Relaxed structures: Pbam PbZrO3(100) on F-43m BeS(110)

1 cell of PbZrO3(100) on 6 of BeS(110), with [001] along [1-1-1]; the film is strained by +2.8% and +0.9% in the plane and −1.2% along its normal. The learned potential PET-MAD placed the film on the substrate, for up to three pairs of terminations. DFT then relaxed up to 6 Å on each side of the interface, with the rest of the substrate held and the rest of the film rigid, and the same atoms of each slab alone.

The interface (66 Be, 84 O, 28 Pb, 66 S and 28 Zr atoms), relaxed in r2SCAN+rVV10:
272
Lattice="6.8798 4.8647 0 -6.8798 9.7294 0 0 0 53.76" pbc="T T F"
S -1.723 3.59 6.816
S 1.717 3.59 6.816
S -5.162 8.455 6.816
S -1.723 8.455 6.816
S 1.717 8.455 6.816
S -1.723 13.319 6.816
Be -0.002 4.526 7.308
Be 3.438 4.526 7.308
Be -3.442 9.39 7.308
Be -0.002 9.39 7.308
Be 3.438 9.39 7.308
Be -0.002 14.255 7.308
S 0.002 1.22 8.624
Be -1.718 2.434 8.566
Be 1.722 2.434 8.566
S -3.438 6.085 8.624
S 0.002 6.085 8.624
S 3.441 6.085 8.624
Be -5.158 7.299 8.566
Be -1.718 7.299 8.566
Be 1.722 7.299 8.566
S -3.438 10.949 8.624
S 0.002 10.949 8.624
Be -1.718 12.164 8.566
S -1.72 3.641 10.322
S 1.72 3.641 10.322
S -5.159 8.506 10.322
S -1.72 8.506 10.322
S 1.72 8.506 10.322
S -1.72 13.371 10.322
Be 0.001 4.861 10.353
Be 3.441 4.861 10.353
Be -3.439 9.726 10.353
Be 0.001 9.726 10.353
Be 3.441 9.726 10.353
Be 0.001 14.591 10.353
S 0 1.216 12.046
Be -1.72 2.432 12.046
Be 1.72 2.432 12.046
S -3.44 6.081 12.046
S 0 6.081 12.046
S 3.44 6.081 12.046
Be -5.16 7.297 12.046
Be -1.72 7.297 12.046
Be 1.72 7.297 12.046
S -3.44 10.946 12.046
S 0 10.946 12.046
Be -1.72 12.162 12.046
Be 0 0 13.766
S -1.72 3.648 13.766
S 1.72 3.649 13.766
S 5.16 3.649 13.766
Be -3.44 4.865 13.766
Be 0 4.865 13.766
Be 3.44 4.865 13.766
S -5.16 8.513 13.766
S -1.72 8.513 13.766
S 1.72 8.513 13.766
Be -3.44 9.729 13.766
Be 0 9.729 13.766
S 0 1.216 15.486
Be -1.72 2.432 15.486
Be 1.72 2.432 15.486
S -3.44 6.081 15.486
S 0 6.081 15.486
S 3.44 6.081 15.486
Be -5.16 7.297 15.486
Be -1.72 7.297 15.486
Be 1.72 7.297 15.486
S -3.44 10.946 15.486
S 0 10.946 15.486
Be -1.72 12.162 15.486
Be 0 0 17.206
S -1.72 3.648 17.206
S 1.72 3.649 17.206
S 5.16 3.648 17.206
Be -3.44 4.865 17.206
Be 0 4.865 17.206
Be 3.44 4.865 17.206
S -5.16 8.513 17.206
S -1.72 8.513 17.206
S 1.72 8.513 17.206
Be -3.44 9.729 17.206
Be 0 9.729 17.206
S 0 1.216 18.925
Be -1.72 2.432 18.925
Be 1.72 2.432 18.925
S -3.44 6.081 18.925
S 0 6.081 18.925
S 3.44 6.081 18.925
Be -5.16 7.297 18.925
Be -1.72 7.297 18.925
Be 1.72 7.297 18.925
S -3.44 10.946 18.925
S 0 10.946 18.925
Be -1.72 12.162 18.925
S 1.714 3.637 20.635
S -1.715 3.651 20.645
Be 3.44 4.845 20.609
Be -3.432 4.885 20.637
Be 0.002 4.872 20.619
S -1.713 8.508 20.65
Be -3.446 9.703 20.643
Be 0.007 9.726 20.633
S -1.725 13.356 20.642
S -5.171 8.498 20.651
S 1.737 8.515 20.651
Be -0.003 14.584 20.654
Be 1.72 2.329 22.315
S 0.007 6.144 22.333
S 3.455 6.098 22.345
Be -1.761 12.039 22.303
S -0.018 1.165 22.389
Be -1.67 2.427 22.381
S -3.435 6.133 22.359
Be -5.16 7.349 22.441
Be 1.742 7.334 22.422
S -3.456 10.87 22.362
S 0.021 10.934 22.375
Be -1.734 7.387 22.469
Be 3.398 4.53 23.6
Be 0.007 4.595 23.596
Be 3.436 9.488 23.699
Be 0.02 9.402 23.752
S 1.703 3.567 24.021
S -1.789 13.24 24.02
S -1.697 3.674 24.096
S -5.143 8.462 24.187
S -1.683 8.489 24.227
S 1.773 8.471 24.191
Be -3.4 9.735 24.244
Be -0.06 14.473 24.165
O -0.246 0.487 25.548
O -3.558 10.707 25.529
Zr -2.421 12.193 26.364
Zr -5.379 10.167 26.455
Pb 4.636 6.609 26.564
Pb 0.881 4.289 26.858
O 3.574 3.825 27.338
O 1.097 2.032 27.474
O -1.237 3.539 27.575
O -1.21 11.383 27.585
O 2.501 6.441 27.673
O -2.822 6.708 27.812
O -5.129 8.854 27.856
O 0.228 8.528 28.086
Pb 2.388 8.531 28.657
Pb -0.926 6.569 28.82
O 5.005 6.056 28.951
O 1.193 4.152 29.137
Zr -4.03 7.572 29.056
Zr -0.56 10.063 29.099
Zr 2.986 5.234 29.238
Zr -0.489 2.765 29.304
O 1.366 10.986 29.341
O -2.42 9.14 29.451
Pb -3.954 11.344 29.502
Pb -0.474 13.723 29.532
O 0.687 1.416 30.344
O 3.829 3.737 30.394
O 2.322 6.645 30.543
O -1.41 3.812 30.708
O -2.781 6.648 30.7
O -5.045 8.566 30.729
O -1.058 11.455 30.654
O 0.08 8.812 30.843
Pb -2.214 8.77 31.771
O -3.789 11.091 31.832
Pb 1.145 11.276 31.768
Zr -2.201 5.185 32.043
Zr 1.25 7.626 32.042
O -0.681 13.989 31.959
Zr -5.643 10.05 32.133
Zr -2.19 12.491 32.135
O 2.759 9.123 32.223
Pb 1.281 3.92 32.34
O -0.294 6.147 32.367
Pb 4.666 6.439 32.384
O 0.492 1.81 33.343
O 3.529 3.951 33.347
O -1.669 3.744 33.542
O 2.425 6.644 33.545
O -4.914 8.755 33.546
O -1.209 11.364 33.541
O -2.771 6.439 33.732
O 0.261 8.582 33.733
O 1.051 4.241 34.715
Pb -0.516 6.473 34.738
Pb 2.979 8.814 34.7
O 4.879 6.128 34.855
Zr -3.932 7.624 34.948
Zr -0.48 10.065 34.949
Zr -0.489 2.76 35.039
Zr 2.961 5.201 35.038
O 1.437 10.995 35.129
Pb -3.952 11.328 35.248
O -2.391 9.107 35.274
Pb -0.46 13.676 35.284
O 0.67 1.567 36.249
O 3.706 3.716 36.252
O -1.471 3.883 36.448
O -5.106 8.609 36.449
O -1.014 11.511 36.443
O 2.232 6.496 36.45
O -2.945 6.669 36.639
O 0.09 8.812 36.637
Pb -2.161 8.777 37.647
O -3.735 11.014 37.618
Pb 1.225 11.3 37.603
O -0.681 13.989 37.769
Zr -2.201 5.185 37.853
Zr 1.25 7.626 37.852
Zr -5.643 10.05 37.943
Zr -2.19 12.491 37.945
O 2.759 9.123 38.033
Pb 1.281 3.92 38.15
O -0.294 6.147 38.177
Pb 4.666 6.439 38.193
O 0.492 1.81 39.153
O 3.529 3.951 39.157
O -1.669 3.744 39.352
O 2.425 6.644 39.355
O -4.914 8.755 39.356
O -1.209 11.364 39.351
O -2.771 6.439 39.542
O 0.261 8.582 39.542
O 1.051 4.241 40.525
Pb -0.516 6.473 40.548
Pb 2.979 8.814 40.51
O 4.879 6.128 40.665
Zr -0.489 2.76 40.849
Zr 2.961 5.201 40.848
Zr -3.932 7.624 40.758
Zr -0.48 10.065 40.759
O 1.437 10.995 40.939
O -2.391 9.107 41.084
Pb -3.952 11.328 41.058
Pb -0.46 13.676 41.094
O 0.629 1.467 41.963
O 3.758 3.718 42.011
O 2.154 6.524 42.196
O -1.013 11.489 42.241
O -5.082 8.594 42.256
O -1.463 3.785 42.386
O -2.967 6.632 42.434
O 0.098 8.894 42.498
O -3.695 10.945 43.302
Pb 1.173 11.246 43.337
Pb -2.189 8.888 43.398
O -0.643 13.975 43.573
Zr -2.215 5.193 43.678
Zr 1.291 7.562 43.652
Zr -5.626 10.112 43.7
Zr -2.26 12.595 43.73
O 2.703 9.17 43.844
O -0.463 6.347 44.078
Pb 5.137 6.728 44.127
O 0.502 1.937 44.768
O 3.407 3.677 45.011
O -1.319 11.282 45.109
O -4.817 8.909 45.202
O -1.857 3.855 45.267
O 2.225 6.803 45.277
O -2.961 6.456 45.447
Pb 1.362 3.929 45.472
O 0.275 8.775 45.488
Pb 2.968 8.674 46.213
Pb -0.726 6.811 46.312
Zr -4.043 7.721 46.439
Zr -0.544 10.232 46.451
O 1.187 11.35 46.937
O -2.189 8.793 46.985

The strained slab of Pbam PbZrO3(100) alone (84 O, 28 Pb and 28 Zr atoms), relaxed in r2SCAN+rVV10:
140
Lattice="6.8798 4.8647 0 -6.8798 9.7294 0 0 0 34.56" pbc="T T F"
O -0.464 13.726 6.734
O -3.845 11.217 6.762
Zr -5.552 9.968 7.248
Zr -2.1 12.36 7.243
Pb 1.079 3.907 7.505
Pb 4.616 6.155 7.481
O 0.42 1.672 8.173
O 3.891 4.027 8.241
O 2.478 6.317 8.391
O -0.937 4.027 8.498
O -1.28 11.299 8.576
O -2.828 6.562 8.677
O -4.898 8.884 8.652
O 0.287 8.503 8.884
Pb 2.408 8.442 9.371
Pb -0.904 6.201 9.547
O 1.43 3.843 9.747
O 4.885 6.226 9.745
Zr -3.955 7.511 9.933
Zr -0.53 9.946 9.97
Zr -0.493 2.739 10.069
Zr 2.971 5.157 10.07
O 1.39 10.967 10.185
Pb -3.949 11.261 10.295
O -2.42 9.108 10.364
Pb -0.424 13.586 10.392
O 0.672 1.475 11.21
O 3.881 3.764 11.243
O 2.235 6.573 11.329
O -1.324 3.884 11.48
O -5.097 8.576 11.511
O -1.009 11.484 11.479
O -2.85 6.619 11.596
O 0.104 8.847 11.74
O -3.755 11.049 12.636
Pb 1.179 11.203 12.595
Pb -2.191 8.728 12.65
O -0.663 13.958 12.787
Zr -2.183 5.153 12.872
Zr 1.268 7.594 12.87
Zr -5.625 10.019 12.962
Zr -2.172 12.459 12.964
O 2.777 9.092 13.052
Pb 1.299 3.888 13.169
O -0.276 6.116 13.196
Pb 4.684 6.407 13.212
O 0.51 1.778 14.171
O 3.547 3.92 14.175
O -1.651 3.713 14.371
O 2.443 6.612 14.373
O -4.896 8.723 14.375
O -1.191 11.333 14.37
O -2.753 6.408 14.561
O 0.279 8.551 14.561
O 1.069 4.21 15.544
Pb 2.997 8.783 15.529
Pb -0.498 6.441 15.567
O 4.897 6.096 15.683
Zr -3.914 7.593 15.777
Zr -0.462 10.034 15.778
Zr -0.471 2.728 15.868
Zr 2.979 5.17 15.866
O 1.455 10.963 15.958
O -2.373 9.076 16.102
Pb -3.934 11.297 16.076
Pb -0.442 13.645 16.113
O 0.688 1.536 17.078
O 3.724 3.684 17.08
O -1.453 3.852 17.276
O 2.25 6.465 17.279
O -5.088 8.577 17.277
O -0.996 11.48 17.271
O -2.927 6.637 17.468
O 0.108 8.781 17.466
O -3.717 10.982 18.447
Pb 1.243 11.268 18.432
Pb -2.143 8.745 18.475
O -0.663 13.958 18.597
Zr -2.183 5.153 18.682
Zr 1.268 7.594 18.68
Zr -5.625 10.019 18.772
Zr -2.172 12.459 18.774
O 2.777 9.092 18.862
Pb 1.299 3.888 18.979
O -0.276 6.116 19.006
Pb 4.684 6.407 19.022
O 0.51 1.778 19.981
O 3.547 3.92 19.985
O -1.651 3.713 20.18
O 2.443 6.612 20.183
O -4.896 8.723 20.185
O -1.191 11.333 20.18
O -2.753 6.408 20.371
O 0.279 8.551 20.371
Pb 2.997 8.783 21.338
O 1.069 4.21 21.354
Pb -0.498 6.441 21.377
O 4.897 6.096 21.493
Zr -3.914 7.593 21.587
Zr -0.462 10.034 21.588
Zr -0.471 2.728 21.677
Zr 2.979 5.17 21.676
O 1.455 10.963 21.767
O -2.373 9.076 21.912
Pb -3.934 11.297 21.886
Pb -0.442 13.645 21.923
O 0.647 1.435 22.792
O 3.776 3.687 22.84
O 2.172 6.492 23.025
O -5.064 8.563 23.085
O -0.995 11.457 23.069
O -1.445 3.753 23.214
O -2.949 6.6 23.263
O 0.116 8.862 23.327
O -3.677 10.913 24.131
Pb -2.171 8.857 24.227
Pb 1.191 11.215 24.166
O -0.625 13.943 24.402
Zr -2.197 5.161 24.507
Zr 1.309 7.53 24.481
Zr -5.608 10.081 24.529
Zr -2.242 12.563 24.558
O 2.721 9.138 24.673
O -0.445 6.315 24.906
Pb 5.155 6.696 24.955
O 0.52 1.905 25.596
O 3.425 3.645 25.84
O -1.301 11.25 25.938
O -4.799 8.878 26.03
O -1.839 3.824 26.095
O 2.243 6.771 26.106
Pb 1.38 3.897 26.301
O -2.943 6.424 26.276
O 0.293 8.743 26.317
Pb 2.986 8.643 27.042
Pb -0.708 6.78 27.14
Zr -4.025 7.689 27.268
Zr -0.526 10.201 27.28
O -2.171 8.761 27.814
O 1.205 11.318 27.766

The interface (66 Be, 84 O, 28 Pb, 66 S and 28 Zr atoms), relaxed in r2SCAN+rVV10:
272
Lattice="6.8798 4.8647 0 -6.8798 9.7294 0 0 0 53.76" pbc="T T F"
S -1.723 3.59 6.692
S 1.717 3.59 6.692
S -5.162 8.455 6.692
S -1.723 8.455 6.692
S 1.717 8.455 6.692
S -1.723 13.319 6.692
Be -0.002 4.526 7.183
Be 3.438 4.526 7.183
Be -3.442 9.39 7.183
Be -0.002 9.39 7.183
Be 3.438 9.39 7.183
Be -0.002 14.255 7.183
Be -1.718 2.434 8.442
Be 1.722 2.434 8.442
Be -5.158 7.299 8.442
Be -1.718 7.299 8.442
Be 1.722 7.299 8.442
Be -1.718 12.164 8.442
S 0.002 1.22 8.5
S -3.438 6.085 8.5
S 0.002 6.085 8.5
S 3.441 6.085 8.5
S -3.438 10.949 8.5
S 0.002 10.949 8.5
S -1.72 3.641 10.198
S 1.72 3.641 10.198
Be 0.001 4.861 10.228
Be 3.441 4.861 10.228
S -5.159 8.506 10.198
S -1.72 8.506 10.198
S 1.72 8.506 10.198
Be -3.439 9.726 10.228
Be 0.001 9.726 10.228
Be 3.441 9.726 10.228
S -1.72 13.371 10.198
Be 0.001 14.591 10.228
S 0 1.216 11.922
Be -1.72 2.432 11.922
Be 1.72 2.432 11.922
S -3.44 6.081 11.922
S 0 6.081 11.922
S 3.44 6.081 11.922
Be -5.16 7.297 11.922
Be -1.72 7.297 11.922
Be 1.72 7.297 11.922
S -3.44 10.946 11.922
S 0 10.946 11.922
Be -1.72 12.162 11.922
Be 0 0 13.642
S -1.72 3.648 13.642
S 1.72 3.649 13.642
S 5.16 3.649 13.642
Be -3.44 4.865 13.642
Be 0 4.865 13.642
Be 3.44 4.865 13.642
S -5.16 8.513 13.642
S -1.72 8.513 13.642
S 1.72 8.513 13.642
Be -3.44 9.729 13.642
Be 0 9.729 13.642
S 0 1.216 15.361
Be -1.72 2.432 15.361
Be 1.72 2.432 15.361
S -3.44 6.081 15.361
S 0 6.081 15.361
S 3.44 6.081 15.361
Be -5.16 7.297 15.361
Be -1.72 7.297 15.361
Be 1.72 7.297 15.361
S -3.44 10.946 15.361
S 0 10.946 15.361
Be -1.72 12.162 15.361
Be 0 0 17.081
S -1.72 3.648 17.081
S 1.72 3.649 17.081
S 5.16 3.648 17.081
Be -3.44 4.865 17.081
Be 0 4.865 17.081
Be 3.44 4.865 17.081
S -5.16 8.513 17.081
S -1.72 8.513 17.081
S 1.72 8.513 17.081
Be -3.44 9.729 17.081
Be 0 9.729 17.081
S 0 1.216 18.801
Be -1.72 2.432 18.801
Be 1.72 2.432 18.801
S -3.44 6.081 18.801
S 0 6.081 18.801
S 3.44 6.081 18.801
Be -5.16 7.297 18.801
Be -1.72 7.297 18.801
Be 1.72 7.297 18.801
S -3.44 10.946 18.801
S 0 10.946 18.801
Be -1.72 12.162 18.801
S -1.715 3.632 20.527
S 1.723 3.641 20.534
S 5.155 3.654 20.521
Be 0.001 4.854 20.499
Be 6.871 4.865 20.503
S -5.156 8.518 20.51
S -1.715 8.514 20.518
S 1.726 8.498 20.511
Be -3.434 9.737 20.502
Be 0.008 9.723 20.488
Be 3.449 9.711 20.484
Be 3.444 4.885 20.566
S -0.005 1.215 22.249
S -3.416 6.103 22.189
S -0.001 6.089 22.229
Be -5.145 7.282 22.234
S -3.426 10.97 22.238
S -0.006 10.976 22.184
Be 1.718 2.411 22.27
S 3.449 6.055 22.316
Be -1.702 7.321 22.282
Be 1.766 7.275 22.265
Be 5.114 7.277 22.283
Be -1.714 12.221 22.301
Be -3.399 9.41 23.537
Be -0.029 9.475 23.529
Be 3.431 9.466 23.535
Be 0.024 14.227 23.549
Be -0.057 4.551 23.553
S 1.704 8.548 23.927
S -1.776 3.609 24.044
S 1.708 3.657 23.965
S -5.106 8.428 23.975
S -1.695 8.474 24.041
S -1.65 13.293 24.061
Be 3.525 4.855 24.241
O 3.473 5.445 25.635
O -0.097 2.557 26.405
Zr 1.44 3.761 26.654
Zr 5.003 6.411 26.658
Pb 1.459 7.567 26.939
Pb -5.292 9.841 26.901
O 0.745 5.191 27.715
O 2.503 2.676 27.827
O 3.948 7.531 27.768
O 5.759 5.079 27.868
O 1.929 9.546 28.038
O -0.552 7.79 28.052
O -3.396 9.688 28.052
O 1.092 12.886 28.05
Pb -3.801 7.729 29.198
Pb -0.034 9.702 29.177
O -1.968 5.148 29.34
Zr -0.298 6.306 29.418
Zr 3.257 8.831 29.419
Zr -3.58 11.236 29.388
Zr -0.307 13.593 29.366
O 1.72 7.222 29.5
O -1.728 12.119 29.55
O -5.671 10.408 29.623
Pb -0.283 2.753 29.674
Pb 3.027 5.377 29.716
O 0.701 4.818 30.585
O 4.331 7.4 30.593
O -0.905 7.619 30.881
O -3.136 9.75 30.869
O 2.209 9.839 30.876
O 0.964 12.662 30.87
O 2.692 2.747 30.958
O 5.641 4.832 30.967
Pb -5.416 10.004 31.938
O -0.078 2.48 32.021
Pb -2.037 12.555 32.088
O 3.016 5.401 32.161
Zr -1.934 8.767 32.244
Zr 1.495 11.191 32.245
Zr 1.506 3.902 32.337
Zr 4.933 6.327 32.335
O -0.424 10.265 32.425
Pb -1.902 5.061 32.543
O -3.477 7.288 32.57
Pb 1.483 7.58 32.586
O 0.346 5.093 33.549
O 4.189 7.816 33.545
O 2.487 2.776 33.743
O 5.663 5.031 33.748
O -0.759 7.785 33.747
O 2.027 9.75 33.744
O -2.922 9.724 33.935
O 0.925 12.445 33.934
O -2.132 5.382 34.917
Pb -3.7 7.614 34.941
Pb -0.204 9.955 34.902
O 1.696 7.269 35.057
Zr -0.222 6.342 35.24
Zr 3.208 8.766 35.241
Zr -3.664 11.206 35.152
Zr -0.235 13.63 35.15
O -1.746 12.136 35.331
Pb -0.255 2.74 35.45
Pb 3.236 5.088 35.486
O -5.574 10.248 35.476
O 0.522 4.857 36.454
O 4.367 7.574 36.452
O 2.683 2.923 36.645
O 2.226 9.889 36.65
O 5.47 4.885 36.651
O -0.951 7.638 36.653
O -3.094 9.954 36.839
O 0.751 12.675 36.841
O -0.038 2.426 37.82
Pb -5.344 9.918 37.849
Pb -1.958 12.441 37.806
O 3.016 5.401 37.971
Zr 1.506 3.902 38.147
Zr 4.933 6.327 38.145
Zr -1.934 8.767 38.054
Zr 1.495 11.191 38.055
O -0.424 10.265 38.235
Pb -1.902 5.061 38.353
O -3.477 7.288 38.38
Pb 1.483 7.58 38.396
O 0.346 5.093 39.359
O 4.189 7.816 39.355
O 2.487 2.776 39.553
O 5.663 5.031 39.558
O -0.759 7.785 39.557
O 2.027 9.75 39.554
O -2.922 9.724 39.745
O 0.925 12.445 39.744
O -2.132 5.382 40.727
Pb -0.204 9.955 40.712
Pb -3.7 7.614 40.75
O 1.696 7.269 40.867
Zr -0.222 6.342 41.05
Zr -3.664 11.206 40.962
Zr -0.235 13.63 40.96
Zr 3.208 8.766 41.051
O -1.746 12.136 41.141
Pb -0.255 2.74 41.26
Pb 3.236 5.088 41.296
O -5.574 10.248 41.286
O 2.565 2.98 42.351
O 0.366 4.9 42.401
O 5.447 5.01 42.358
O -0.913 7.701 42.42
O 4.375 7.724 42.394
O 2.155 9.867 42.422
O -3.058 10.103 42.685
O 0.603 12.686 42.682
O 0.054 2.294 43.528
Pb -5.367 9.957 43.634
Pb -1.777 12.182 43.581
O 3.021 5.393 43.787
Zr 1.549 3.919 43.905
Zr 4.901 6.293 43.902
O -3.581 7.429 43.91
Zr -2.006 8.695 43.882
O -0.477 10.334 43.928
Zr 1.582 11.231 43.88
Pb 1.318 7.8 44.11
Pb -1.813 4.947 44.215
O -0.66 7.948 45.246
O 1.829 9.715 45.248
O 0.174 4.599 45.282
O 4.714 7.819 45.275
O 2.278 2.671 45.42
O 5.836 5.201 45.431
O -2.777 9.928 45.538
O 0.67 12.373 45.531
Pb -0.176 9.906 46.329
Pb -0.31 2.792 46.511
Zr -3.673 11.198 46.625
Zr -0.223 13.639 46.625
O -5.463 10.101 47.144
O -1.93 12.402 47.096

The strained slab of Pbam PbZrO3(100) alone (84 O, 28 Pb and 28 Zr atoms), relaxed in r2SCAN+rVV10:
140
Lattice="6.8798 4.8647 0 -6.8798 9.7294 0 0 0 34.56" pbc="T T F"
O -0.136 2.612 6.775
O 3.231 5.149 6.806
Zr 1.521 3.914 7.288
Zr 4.966 6.35 7.288
Pb -5.295 9.902 7.459
Pb 1.469 7.639 7.581
O 0.648 5.197 8.378
O 4.047 7.6 8.379
O 2.316 2.643 8.518
O 5.9 5.173 8.516
O -0.521 7.834 8.681
O 1.95 9.581 8.68
O -3.427 9.746 8.654
O 1.114 12.954 8.655
Pb -3.79 7.78 9.802
Pb -0.007 9.73 9.856
O -1.985 5.229 10.015
Zr -0.283 6.322 10.042
O 1.766 7.22 10.008
Zr 3.297 8.852 10.04
Zr -3.585 11.265 10.016
Zr -0.264 13.613 10.018
O -1.734 12.169 10.14
Pb -0.23 2.748 10.266
Pb 3.062 5.385 10.332
O -5.658 10.42 10.34
O 0.726 4.858 11.219
O 4.339 7.414 11.219
O -0.84 7.675 11.508
O -3.101 9.775 11.487
O 2.206 9.828 11.508
O 0.979 12.658 11.486
O 2.713 2.768 11.601
O 5.645 4.842 11.602
O -0.05 2.491 12.65
Pb -5.392 10.046 12.602
Pb -2.024 12.576 12.718
O 3.038 5.419 12.789
Zr -1.911 8.785 12.872
Zr 1.518 11.209 12.873
Zr 1.529 3.921 12.965
Zr 4.956 6.345 12.963
O -0.402 10.283 13.053
Pb -1.879 5.079 13.171
O -3.455 7.306 13.198
Pb 1.505 7.598 13.214
O 0.368 5.111 14.177
O 4.211 7.834 14.173
O 2.51 2.794 14.371
O 5.685 5.049 14.377
O -0.736 7.803 14.375
O 2.05 9.768 14.372
O -2.9 9.742 14.563
O 0.947 12.463 14.562
O -2.11 5.4 15.545
Pb -0.181 9.973 15.53
Pb -3.677 7.632 15.568
O 1.718 7.287 15.685
Zr -3.641 11.224 15.78
Zr -0.213 13.648 15.778
Zr -0.2 6.36 15.868
Zr 3.23 8.784 15.869
O -1.724 12.154 15.959
Pb -0.233 2.758 16.078
Pb 3.258 5.106 16.114
O -5.551 10.267 16.104
O 0.545 4.875 17.082
O 4.389 7.591 17.079
O 2.705 2.941 17.273
O 5.492 4.903 17.279
O -0.929 7.655 17.281
O 2.248 9.907 17.278
O -3.071 9.972 17.468
O 0.773 12.693 17.469
O -0.016 2.444 18.448
Pb -1.936 12.459 18.434
Pb -5.322 9.936 18.477
O 3.038 5.419 18.599
Zr -1.911 8.785 18.682
Zr 1.518 11.209 18.683
Zr 1.529 3.921 18.775
Zr 4.956 6.345 18.773
O -0.402 10.283 18.863
Pb -1.879 5.079 18.981
O -3.455 7.306 19.008
Pb 1.505 7.598 19.024
O 0.368 5.111 19.987
O 4.211 7.834 19.983
O 2.51 2.794 20.181
O 5.685 5.049 20.186
O -0.736 7.803 20.185
O 2.05 9.768 20.182
O -2.9 9.742 20.373
O 0.947 12.463 20.372
Pb -0.181 9.973 21.34
O -2.11 5.4 21.355
Pb -3.677 7.632 21.378
O 1.718 7.287 21.495
Zr -3.641 11.224 21.59
Zr -0.213 13.648 21.588
Zr -0.2 6.36 21.678
Zr 3.23 8.784 21.679
O -1.724 12.154 21.769
Pb -0.233 2.758 21.888
Pb 3.258 5.106 21.924
O -5.551 10.267 21.914
O 2.588 2.998 22.979
O 0.389 4.918 23.029
O 5.47 5.028 22.987
O -0.891 7.719 23.049
O 4.397 7.742 23.022
O 2.177 9.885 23.05
O -3.035 10.121 23.313
O 0.625 12.704 23.31
O 0.076 2.312 24.156
Pb -1.755 12.2 24.209
Pb -5.345 9.975 24.262
O 3.043 5.411 24.415
Zr 1.571 3.937 24.533
Zr 4.923 6.311 24.53
O -3.558 7.447 24.538
Zr -1.983 8.713 24.51
Zr 1.604 11.249 24.508
O -0.455 10.352 24.556
Pb 1.34 7.818 24.738
Pb -1.79 4.965 24.843
O 0.196 4.617 25.91
O 4.736 7.837 25.903
O -0.638 7.966 25.874
O 1.851 9.733 25.876
O 2.3 2.689 26.048
O 5.859 5.219 26.059
O -2.755 9.946 26.166
O 0.693 12.392 26.159
Pb -0.154 9.924 26.957
Pb -0.288 2.811 27.139
Zr -3.651 11.216 27.253
Zr -0.201 13.657 27.253
O -1.907 12.42 27.724
O -5.44 10.119 27.772
